Relaxed structures: Fd-3m C(100) on Fd-3m Si(100)

9 cells of C(100) on 4 of Si(100), with [011] along [011]; the film is strained by +1.7% and +1.7% in the plane and −0.4% along its normal. The learned potential PET-MAD placed the film on the substrate, for up to three pairs of terminations. DFT then relaxed up to 6 Å on each side of the interface, with the rest of the substrate held and the rest of the film rigid, and the same atoms of each slab alone.

The interface (C144H26Si68), relaxed in r2SCAN+rVV10:
238
Lattice="7.6806 0 0 0 7.6806 0 0 0 51.84" pbc="T T F"
H 1.923 1.66 6.613
H 5.763 1.66 6.613
H 1.923 5.5 6.613
H 5.763 5.5 6.613
H 1.915 3.691 7.763
H 5.755 3.691 7.763
H 1.915 7.531 7.763
H 5.755 7.531 7.763
Si 1.92 2.223 7.987
Si 5.76 2.223 7.987
Si 1.92 6.063 7.987
Si 5.76 6.063 7.987
Si 3.839 1.895 9.278
Si 7.679 1.895 9.278
Si 3.839 5.736 9.278
Si 7.679 5.736 9.278
Si 0 3.818 10.635
Si 3.841 3.818 10.635
Si 0 7.658 10.635
Si 3.841 7.658 10.635
Si 1.92 0.002 11.991
Si 5.76 0.002 11.991
Si 1.92 3.842 11.991
Si 5.76 3.842 11.991
Si 1.92 1.92 13.345
Si 5.76 1.92 13.345
Si 1.92 5.76 13.345
Si 5.76 5.76 13.345
Si 0 1.92 14.703
Si 3.84 1.92 14.703
Si 0 5.76 14.703
Si 3.84 5.76 14.703
Si 0 0 16.061
Si 3.84 0 16.061
Si 0 3.84 16.061
Si 3.84 3.84 16.061
Si 1.92 0 17.419
Si 5.76 0 17.419
Si 1.92 3.84 17.419
Si 5.76 3.84 17.419
Si 1.92 1.92 18.776
Si 5.76 1.92 18.776
Si 1.92 5.76 18.776
Si 5.76 5.76 18.776
Si 0 1.92 20.134
Si 3.84 1.92 20.134
Si 0 5.76 20.134
Si 3.84 5.76 20.134
Si 0 0 21.492
Si 3.84 0 21.492
Si 0 3.84 21.492
Si 3.84 3.84 21.492
Si 1.92 0 22.85
Si 5.76 0 22.85
Si 1.92 3.84 22.85
Si 5.76 3.84 22.85
Si 1.92 1.92 24.207
Si 5.76 1.92 24.207
Si 1.92 5.76 24.207
Si 5.76 5.76 24.207
Si 0.018 2.042 25.568
Si 3.82 2.017 25.583
Si 0.018 5.638 25.567
Si 3.821 5.662 25.583
Si 7.661 -0.001 26.672
Si 3.803 0 26.807
Si 0.826 3.84 26.97
Si 3.324 3.84 27.059
Si 1.818 0.001 28.033
Si 5.788 7.678 28.024
Si 5.955 1.515 29.724
Si 1.47 3.841 29.679
Si 5.955 6.161 29.726
Si 1.536 1.481 29.762
Si 5.969 3.838 29.76
Si 1.537 6.201 29.761
C 7.578 1.301 30.87
C 7.567 3.841 30.933
C 7.58 6.382 30.869
C 2.895 1.294 31.09
C 4.59 1.297 31.076
C 2.89 3.839 31.113
C 4.585 3.837 31.12
C 2.896 6.381 31.09
C 4.591 6.38 31.08
C 7.577 0.001 31.752
C 7.58 2.565 31.801
C 7.583 5.118 31.799
C 4.908 -0.001 31.902
C 2.575 2.562 31.944
C 4.9 2.562 31.948
C 2.575 5.114 31.946
C 4.9 5.112 31.949
C 2.574 7.678 31.917
C 1.198 0.002 32.703
C 1.197 2.56 32.726
C 6.277 2.561 32.731
C 1.197 5.12 32.728
C 6.28 5.121 32.727
C 6.277 7.68 32.699
C 3.739 2.558 32.916
C 3.74 5.119 32.917
C 3.745 7.679 32.889
C 1.183 1.28 33.628
C 6.296 1.277 33.624
C 1.188 3.84 33.638
C 6.293 3.842 33.638
C 1.185 6.403 33.626
C 6.293 6.402 33.624
C 3.739 1.275 33.739
C 3.741 3.838 33.749
C 3.737 6.402 33.74
C 7.578 1.276 34.529
C 7.58 3.84 34.532
C 7.578 6.403 34.526
C 2.452 1.275 34.568
C 5.028 1.276 34.566
C 2.455 3.84 34.574
C 5.027 3.84 34.576
C 2.451 6.405 34.569
C 5.027 6.404 34.567
C 2.46 0 35.442
C 5.021 0 35.442
C 7.581 0 35.442
C 2.46 2.56 35.442
C 5.021 2.56 35.442
C 7.581 2.56 35.442
C 2.46 5.12 35.442
C 5.021 5.12 35.442
C 7.581 5.12 35.442
C 1.18 0 36.328
C 3.74 0 36.328
C 6.301 0 36.328
C 1.18 2.56 36.328
C 3.74 2.56 36.328
C 6.301 2.56 36.328
C 1.18 5.12 36.328
C 3.74 5.12 36.328
C 6.301 5.12 36.328
C 1.18 1.28 37.215
C 3.74 1.28 37.215
C 6.301 1.28 37.215
C 1.18 3.84 37.215
C 3.74 3.84 37.215
C 6.301 3.84 37.215
C 1.18 6.4 37.215
C 3.74 6.4 37.215
C 6.301 6.4 37.215
C 2.46 1.28 38.101
C 5.021 1.28 38.101
C 7.581 1.28 38.101
C 2.46 3.84 38.101
C 5.021 3.84 38.101
C 7.581 3.84 38.101
C 2.46 6.4 38.101
C 5.021 6.4 38.101
C 7.581 6.4 38.101
C 2.46 0 38.987
C 5.021 0 38.987
C 7.581 0 38.987
C 2.46 2.56 38.987
C 5.021 2.56 38.987
C 7.581 2.56 38.987
C 2.46 5.12 38.987
C 5.021 5.12 38.987
C 7.581 5.12 38.987
C 1.18 0 39.874
C 3.74 0 39.874
C 6.301 0 39.874
C 1.18 2.56 39.874
C 3.74 2.56 39.874
C 6.301 2.56 39.874
C 1.18 5.12 39.874
C 3.74 5.12 39.874
C 6.301 5.12 39.874
C 1.18 1.28 40.755
C 3.74 1.28 40.755
C 6.3 1.28 40.755
C 1.18 3.84 40.755
C 3.74 3.84 40.755
C 6.3 3.84 40.755
C 1.18 6.4 40.755
C 3.74 6.4 40.755
C 6.3 6.4 40.755
C 2.46 1.28 41.64
C 5.02 1.28 41.64
C 7.58 1.28 41.64
C 2.46 3.841 41.64
C 5.02 3.841 41.64
C 7.58 3.841 41.64
C 2.46 6.401 41.64
C 5.02 6.401 41.64
C 7.58 6.401 41.64
C 2.457 0 42.519
C 5.018 0 42.519
C 7.578 0 42.519
C 2.457 2.56 42.519
C 5.018 2.56 42.519
C 7.578 2.56 42.519
C 2.457 5.121 42.519
C 5.018 5.121 42.519
C 7.578 5.121 42.519
C 1.174 0.001 43.416
C 3.734 0.001 43.416
C 6.294 0.001 43.416
C 1.174 2.561 43.416
C 3.734 2.561 43.416
C 6.294 2.561 43.416
C 1.174 5.121 43.416
C 3.734 5.121 43.416
C 6.294 5.121 43.416
C 1.329 1.281 44.247
C 3.889 1.281 44.247
C 6.449 1.281 44.247
C 1.329 3.842 44.247
C 3.889 3.842 44.247
C 6.449 3.842 44.247
C 1.329 6.402 44.247
C 3.889 6.402 44.247
C 6.449 6.402 44.247
H 2.336 1.276 44.503
H 4.896 1.276 44.503
H 7.456 1.276 44.503
H 2.336 3.836 44.503
H 4.896 3.836 44.503
H 7.456 3.836 44.503
H 2.336 6.397 44.503
H 4.896 6.397 44.503
H 7.456 6.397 44.503
H 0.914 1.286 45.255
H 3.474 1.286 45.255
H 6.034 1.286 45.255
H 0.914 3.846 45.255
H 3.474 3.846 45.255
H 6.034 3.846 45.255
H 0.914 6.407 45.255
H 3.474 6.407 45.255
H 6.034 6.407 45.255

The strained slab of Fd-3m C(100) alone (C144H18), relaxed in r2SCAN+rVV10:
162
Lattice="7.6806 0 0 0 7.6806 0 0 0 28" pbc="T T F"
C 2.467 7.422 6.456
C 2.437 6.363 7.223
C 2.515 3.774 7.344
C 5.6 1.276 7.419
C 6.973 1.277 7.419
C 5.591 3.837 7.426
C 6.979 3.837 7.424
C 5.598 6.399 7.424
C 6.974 6.4 7.422
C 2.437 5.11 7.944
C 5.116 2.554 8.09
C 7.454 2.556 8.092
C 2.434 2.729 8.149
C 5.12 5.118 8.095
C 7.453 5.119 8.093
C 2.443 7.619 8.057
C 5.11 7.68 8.089
C 7.46 7.679 8.089
C 1.141 0.007 8.896
C 3.745 0.011 8.892
C 1.113 2.548 8.924
C 3.772 2.539 8.913
C 1.112 5.113 8.909
C 3.78 5.109 8.907
C 6.285 2.557 9.143
C 6.286 5.119 9.143
C 6.285 7.68 9.138
C 1.147 1.277 9.825
C 3.74 1.272 9.824
C 1.142 3.849 9.834
C 3.746 3.845 9.829
C 1.146 6.404 9.823
C 3.738 6.402 9.818
C 6.284 1.278 9.967
C 6.284 3.839 9.969
C 6.284 6.4 9.967
C 2.444 1.28 10.725
C 2.445 3.843 10.727
C 2.444 6.399 10.721
C 4.994 1.28 10.78
C 7.573 1.279 10.78
C 4.998 3.84 10.784
C 7.569 3.841 10.785
C 4.995 6.396 10.779
C 7.572 6.396 10.781
C 2.443 -0.001 11.649
C 5.003 -0.001 11.649
C 7.564 -0.001 11.649
C 2.443 2.559 11.649
C 5.003 2.559 11.649
C 7.564 2.559 11.649
C 2.443 5.12 11.649
C 5.003 5.12 11.649
C 7.564 5.12 11.649
C 1.163 -0.001 12.535
C 3.723 -0.001 12.535
C 6.284 -0.001 12.535
C 1.163 2.559 12.535
C 3.723 2.559 12.535
C 6.284 2.559 12.535
C 1.163 5.12 12.535
C 3.723 5.12 12.535
C 6.284 5.12 12.535
C 1.163 1.279 13.422
C 3.723 1.279 13.422
C 6.284 1.279 13.422
C 1.163 3.84 13.422
C 3.723 3.84 13.422
C 6.284 3.84 13.422
C 1.163 6.4 13.422
C 3.723 6.4 13.422
C 6.284 6.4 13.422
C 2.443 1.279 14.308
C 5.003 1.279 14.308
C 7.564 1.279 14.308
C 2.443 3.84 14.308
C 5.003 3.84 14.308
C 7.564 3.84 14.308
C 2.443 6.4 14.308
C 5.003 6.4 14.308
C 7.564 6.4 14.308
C 2.443 -0.001 15.194
C 5.003 -0.001 15.194
C 7.564 -0.001 15.194
C 2.443 2.559 15.194
C 5.003 2.559 15.194
C 7.564 2.559 15.194
C 2.443 5.12 15.194
C 5.003 5.12 15.194
C 7.564 5.12 15.194
C 1.163 -0.001 16.081
C 3.723 -0.001 16.081
C 6.284 -0.001 16.081
C 1.163 2.559 16.081
C 3.723 2.559 16.081
C 6.284 2.559 16.081
C 1.163 5.12 16.081
C 3.723 5.12 16.081
C 6.284 5.12 16.081
C 1.163 1.279 16.962
C 3.723 1.279 16.962
C 6.283 1.279 16.962
C 1.163 3.84 16.962
C 3.723 3.84 16.962
C 6.283 3.84 16.962
C 1.163 6.4 16.962
C 3.723 6.4 16.962
C 6.283 6.4 16.962
C 2.443 1.28 17.847
C 5.003 1.28 17.847
C 7.563 1.28 17.847
C 2.443 3.84 17.847
C 5.003 3.84 17.847
C 7.563 3.84 17.847
C 2.443 6.4 17.847
C 5.003 6.4 17.847
C 7.563 6.4 17.847
C 2.44 0 18.726
C 5 0 18.726
C 7.561 0 18.726
C 2.44 2.56 18.726
C 5 2.56 18.726
C 7.561 2.56 18.726
C 2.44 5.12 18.726
C 5 5.12 18.726
C 7.561 5.12 18.726
C 1.157 0 19.623
C 3.717 0 19.623
C 6.277 0 19.623
C 1.157 2.561 19.623
C 3.717 2.561 19.623
C 6.277 2.561 19.623
C 1.157 5.121 19.623
C 3.717 5.121 19.623
C 6.277 5.121 19.623
C 1.311 1.281 20.454
C 3.872 1.281 20.454
C 6.432 1.281 20.454
C 1.311 3.841 20.454
C 3.872 3.841 20.454
C 6.432 3.841 20.454
C 1.311 6.401 20.454
C 3.872 6.401 20.454
C 6.432 6.401 20.454
H 2.319 1.276 20.71
H 4.879 1.276 20.71
H 7.439 1.276 20.71
H 2.319 3.836 20.71
H 4.879 3.836 20.71
H 7.439 3.836 20.71
H 2.319 6.396 20.71
H 4.879 6.396 20.71
H 7.439 6.396 20.71
H 0.897 1.286 21.462
H 3.457 1.286 21.462
H 6.017 1.286 21.462
H 0.897 3.846 21.462
H 3.457 3.846 21.462
H 6.017 3.846 21.462
H 0.897 6.406 21.462
H 3.457 6.406 21.462
H 6.017 6.406 21.462
